Relaxed structures: K2YO6I

Films of K2YO6I with (110) faces were cut to different thicknesses. Each has the bulk's composition, and bare surfaces. Indices refer to the conventional cell of the ordered crystal (Fm-3m). The in-plane lattice was held at the bulk's, and all atoms relaxed.

K2YO6I (Fm-3m), relaxed in PBEsol:
{"group": "Fm-3m", "cell": {"a": 8.214}, "sites": [["I", "4b", 0, 0, 0.5], ["K", "8c", 0.25, 0.25, 0.25], ["O", "24e", 0, 0, 0.2701], ["Y", "4a", 0, 0, 0]]}

K2YO6I (Fm-3m), relaxed in r2SCAN+D3(BJ):
{"group": "Fm-3m", "cell": {"a": 8.2}, "sites": [["I", "4b", 0, 0, 0.5], ["K", "8c", 0.25, 0.25, 0.25], ["O", "24e", 0, 0, 0.2714], ["Y", "4a", 0, 0, 0]]}

The (110) surface of K2YO6I (Fm-3m), 5.8 Å film, relaxed in HSE06:
20
Lattice="5.8089 0 0 0 8.215 0 0 0 18.5745" pbc="T T F"
O 1.54 0 6.502
O 4.268 0 6.502
K 0 1.871 7.335
K 0 6.344 7.335
I 2.904 0 7.664
O 2.904 1.955 7.761
O 2.904 6.26 7.761
Y 2.904 4.107 8.235
O 1.644 0 9.125
O 4.165 0 9.125
O 1.26 4.107 9.45
O 4.548 4.107 9.45
Y 0 0 10.339
O 0 2.153 10.813
O 0 6.062 10.813
I 0 4.107 10.911
K 2.904 2.236 11.239
K 2.904 5.979 11.239
O 1.364 4.107 12.072
O 4.445 4.107 12.072

The (110) surface of K2YO6I (Fm-3m), 5.8 Å film, relaxed in PBEsol:
20
Lattice="5.808 0 0 0 8.2138 0 0 0 18.5745" pbc="T T F"
O 1.508 0 6.541
O 4.3 0 6.541
K 0 1.864 7.541
K 0 6.35 7.541
I 2.904 0 7.687
O 2.904 1.967 7.796
O 2.904 6.246 7.796
Y 2.904 4.107 8.16
O 1.638 0 9.193
O 4.17 0 9.193
O 1.266 4.107 9.382
O 4.542 4.107 9.382
Y 0 0 10.414
O 0 2.139 10.778
O 0 6.074 10.778
I 0 4.107 10.887
K 2.904 2.243 11.033
K 2.904 5.971 11.033
O 1.396 4.107 12.034
O 4.412 4.107 12.034

The (110) surface of K2YO6I (Fm-3m), 5.8 Å film, relaxed in r2SCAN:
20
Lattice="5.8168 0 0 0 8.2262 0 0 0 18.5745" pbc="T T F"
O 1.523 0 6.562
O 4.294 0 6.562
K 0 1.875 7.553
K 0 6.351 7.553
I 2.908 0 7.705
O 2.908 1.954 7.815
O 2.908 6.272 7.815
Y 2.908 4.113 8.151
O 1.647 0 9.199
O 4.17 0 9.199
O 1.261 4.113 9.376
O 4.556 4.113 9.376
Y 0 0 10.423
O 0 2.159 10.759
O 0 6.067 10.759
I 0 4.113 10.87
K 2.908 2.238 11.022
K 2.908 5.988 11.022
O 1.386 4.113 12.012
O 4.431 4.113 12.012

The (110) surface of K2YO6I (Fm-3m), 5.8 Å film, relaxed in r2SCAN+D3(BJ):
20
Lattice="5.7982 0 0 0 8.2 0 0 0 18.5745" pbc="T T F"
O 1.513 0 6.561
O 4.286 0 6.561
K 0 1.874 7.565
K 0 6.326 7.565
I 2.899 0 7.702
O 2.899 1.949 7.813
O 2.899 6.251 7.813
Y 2.899 4.1 8.147
O 1.641 0 9.197
O 4.158 0 9.197
O 1.259 4.1 9.378
O 4.54 4.1 9.378
Y 0 0 10.428
O 0 2.151 10.761
O 0 6.049 10.761
I 0 4.1 10.873
K 2.899 2.226 11.009
K 2.899 5.974 11.009
O 1.386 4.1 12.013
O 4.412 4.1 12.013

The (110) surface of K2YO6I (Fm-3m), 8.7 Å film, relaxed in HSE06:
30
Lattice="5.8089 0 0 0 8.215 0 0 0 21.4785" pbc="T T F"
O 1.563 0 6.555
O 4.245 0 6.555
K 0 1.761 7.539
K 0 6.454 7.539
I 2.904 0 7.745
O 2.904 1.978 7.824
O 2.904 6.237 7.824
Y 2.904 4.107 8.099
O 1.603 0 9.17
O 4.206 0 9.17
O 1.299 4.107 9.407
O 4.51 4.107 9.407
Y 0 0 10.739
K 2.904 1.869 10.739
O 0 2.272 10.739
I 0 4.107 10.739
O 0 5.943 10.739
K 2.904 6.346 10.739
O 1.299 4.107 12.071
O 4.51 4.107 12.071
O 1.603 0 12.309
O 4.206 0 12.309
Y 2.904 4.107 13.379
I 2.904 0 13.733
O 2.904 1.978 13.655
O 2.904 6.237 13.655
K 0 1.761 13.94
K 0 6.454 13.94
O 1.563 0 14.924
O 4.245 0 14.924

The (110) surface of K2YO6I (Fm-3m), 8.7 Å film, relaxed in PBEsol:
30
Lattice="5.808 0 0 0 8.2138 0 0 0 21.4785" pbc="T T F"
O 1.539 0 6.54
O 4.269 0 6.54
K 0 1.75 7.608
K 0 6.464 7.608
I 2.904 0 7.729
O 2.904 1.997 7.815
O 2.904 6.217 7.815
Y 2.904 4.107 8.08
O 1.59 0 9.183
O 4.218 0 9.183
O 1.309 4.107 9.392
O 4.499 4.107 9.392
Y 0 0 10.739
K 2.904 1.865 10.739
O 0 2.253 10.739
I 0 4.107 10.739
O 0 5.961 10.739
K 2.904 6.349 10.739
O 1.309 4.107 12.087
O 4.499 4.107 12.087
O 1.59 0 12.295
O 4.218 0 12.295
Y 2.904 4.107 13.399
I 2.904 0 13.749
O 2.904 1.997 13.664
O 2.904 6.217 13.664
K 0 1.75 13.87
K 0 6.464 13.87
O 1.539 0 14.939
O 4.269 0 14.939

The (110) surface of K2YO6I (Fm-3m), 8.7 Å film, relaxed in r2SCAN:
30
Lattice="5.8168 0 0 0 8.2262 0 0 0 21.4785" pbc="T T F"
O 1.554 0 6.546
O 4.263 0 6.546
K 0 1.763 7.6
K 0 6.464 7.6
I 2.908 0 7.732
O 2.908 1.987 7.818
O 2.908 6.239 7.818
Y 2.908 4.113 8.077
O 1.601 0 9.174
O 4.216 0 9.174
O 1.304 4.113 9.4
O 4.513 4.113 9.4
Y 0 0 10.739
K 2.908 1.879 10.739
O 0 2.269 10.739
I 0 4.113 10.739
O 0 5.957 10.739
K 2.908 6.347 10.739
O 1.304 4.113 12.078
O 4.513 4.113 12.078
O 1.601 0 12.305
O 4.216 0 12.305
Y 2.908 4.113 13.402
I 2.908 0 13.747
O 2.908 1.987 13.661
O 2.908 6.239 13.661
K 0 1.763 13.879
K 0 6.464 13.879
O 1.554 0 14.932
O 4.263 0 14.932

The (110) surface of K2YO6I (Fm-3m), 8.7 Å film, relaxed in r2SCAN+D3(BJ):
30
Lattice="5.7982 0 0 0 8.2 0 0 0 21.4785" pbc="T T F"
O 1.543 0 6.551
O 4.255 0 6.551
K 0 1.762 7.62
K 0 6.438 7.62
I 2.899 0 7.734
O 2.899 1.98 7.822
O 2.899 6.22 7.822
Y 2.899 4.1 8.072
O 1.595 0 9.177
O 4.203 0 9.177
O 1.302 4.1 9.401
O 4.496 4.1 9.401
Y 0 0 10.739
K 2.899 1.877 10.739
O 0 2.258 10.739
I 0 4.1 10.739
O 0 5.942 10.739
K 2.899 6.323 10.739
O 1.302 4.1 12.078
O 4.496 4.1 12.078
O 1.595 0 12.302
O 4.203 0 12.302
Y 2.899 4.1 13.407
I 2.899 0 13.744
O 2.899 1.98 13.656
O 2.899 6.22 13.656
K 0 1.762 13.858
K 0 6.438 13.858
O 1.543 0 14.927
O 4.255 0 14.927

The (110) surface of K2YO6I (Fm-3m), 11.6 Å film, relaxed in HSE06:
40
Lattice="5.8089 0 0 0 8.215 0 0 0 24.3825" pbc="T T F"
O 1.558 0 6.554
O 4.251 0 6.554
K 0 1.788 7.51
K 0 6.427 7.51
I 2.904 0 7.738
O 2.904 1.969 7.823
O 2.904 6.246 7.823
Y 2.904 4.107 8.118
O 1.611 0 9.171
O 4.198 0 9.171
O 1.282 4.107 9.394
O 4.527 4.107 9.394
Y 0 0 10.643
O 0 2.252 10.741
O 0 5.963 10.741
K 2.904 1.978 10.751
I 0 4.107 10.772
K 2.904 6.237 10.751
O 1.343 4.107 12.047
O 4.466 4.107 12.047
O 1.561 0 12.335
O 4.248 0 12.335
I 2.904 0 13.61
O 2.904 1.856 13.641
K 0 2.129 13.631
K 0 6.086 13.631
O 2.904 6.359 13.641
Y 2.904 4.107 13.74
O 1.622 0 14.989
O 4.186 0 14.989
O 1.293 4.107 15.212
O 4.515 4.107 15.212
Y 0 0 16.265
O 0 2.139 16.56
I 0 4.107 16.645
O 0 6.076 16.56
K 2.904 2.319 16.872
K 2.904 5.896 16.872
O 1.346 4.107 17.828
O 4.463 4.107 17.828

The (110) surface of K2YO6I (Fm-3m), 11.6 Å film, relaxed in PBEsol:
40
Lattice="5.808 0 0 0 8.2138 0 0 0 24.3825" pbc="T T F"
O 1.533 0 6.546
O 4.275 0 6.546
K 0 1.778 7.596
K 0 6.436 7.596
I 2.904 0 7.726
O 2.904 1.987 7.818
O 2.904 6.226 7.818
Y 2.904 4.107 8.094
O 1.599 0 9.19
O 4.209 0 9.19
O 1.29 4.107 9.373
O 4.518 4.107 9.373
Y 0 0 10.655
K 2.904 1.976 10.742
O 0 2.232 10.74
O 0 5.982 10.74
K 2.904 6.237 10.742
I 0 4.107 10.772
O 1.36 4.107 12.055
O 4.448 4.107 12.055
O 1.544 0 12.328
O 4.264 0 12.328
I 2.904 0 13.611
O 2.904 1.875 13.643
K 0 2.131 13.641
K 0 6.083 13.641
O 2.904 6.339 13.643
Y 2.904 4.107 13.727
O 1.614 0 15.009
O 4.194 0 15.009
O 1.305 4.107 15.192
O 4.503 4.107 15.192
Y 0 0 16.289
O 0 2.12 16.564
O 0 6.094 16.564
I 0 4.107 16.657
K 2.904 2.329 16.786
K 2.904 5.885 16.786
O 1.371 4.107 17.837
O 4.437 4.107 17.837

The (110) surface of K2YO6I (Fm-3m), 11.6 Å film, relaxed in r2SCAN:
40
Lattice="5.8168 0 0 0 8.2262 0 0 0 24.3825" pbc="T T F"
O 1.547 0 6.552
O 4.269 0 6.552
K 0 1.79 7.586
K 0 6.436 7.586
I 2.908 0 7.729
O 2.908 1.977 7.822
O 2.908 6.249 7.822
Y 2.908 4.113 8.087
O 1.609 0 9.181
O 4.207 0 9.181
O 1.286 4.113 9.377
O 4.531 4.113 9.377
Y 0 0 10.656
K 2.908 1.984 10.743
O 0 2.249 10.734
O 0 5.978 10.734
K 2.908 6.242 10.743
I 0 4.113 10.765
O 1.351 4.113 12.043
O 4.466 4.113 12.043
O 1.557 0 12.339
O 4.26 0 12.339
I 2.908 0 13.618
O 2.908 1.864 13.649
K 0 2.129 13.64
K 0 6.097 13.64
O 2.908 6.362 13.649
Y 2.908 4.113 13.727
O 1.622 0 15.006
O 4.195 0 15.006
O 1.299 4.113 15.201
O 4.518 4.113 15.201
Y 0 0 16.295
O 0 2.136 16.561
O 0 6.09 16.561
I 0 4.113 16.654
K 2.908 2.323 16.796
K 2.908 5.903 16.796
O 1.361 4.113 17.831
O 4.456 4.113 17.831

The (110) surface of K2YO6I (Fm-3m), 11.6 Å film, relaxed in r2SCAN+D3(BJ):
40
Lattice="5.7982 0 0 0 8.2 0 0 0 24.3825" pbc="T T F"
O 1.537 0 6.562
O 4.262 0 6.562
K 0 1.789 7.617
K 0 6.411 7.617
I 2.899 0 7.736
O 2.899 1.971 7.83
O 2.899 6.229 7.83
Y 2.899 4.1 8.085
O 1.604 0 9.189
O 4.194 0 9.189
O 1.283 4.1 9.38
O 4.515 4.1 9.38
Y 0 0 10.662
K 2.899 1.98 10.747
O 0 2.239 10.736
O 0 5.961 10.736
K 2.899 6.22 10.747
I 0 4.1 10.766
O 1.349 4.1 12.043
O 4.449 4.1 12.043
O 1.55 0 12.34
O 4.248 0 12.34
I 2.899 0 13.616
O 2.899 1.861 13.646
K 0 2.12 13.635
K 0 6.08 13.635
O 2.899 6.339 13.646
Y 2.899 4.1 13.721
O 1.616 0 15.003
O 4.183 0 15.003
O 1.295 4.1 15.193
O 4.503 4.1 15.193
Y 0 0 16.297
O 0 2.129 16.552
I 0 4.1 16.647
O 0 6.071 16.552
K 2.899 2.311 16.766
K 2.899 5.889 16.766
O 1.362 4.1 17.82
O 4.436 4.1 17.82
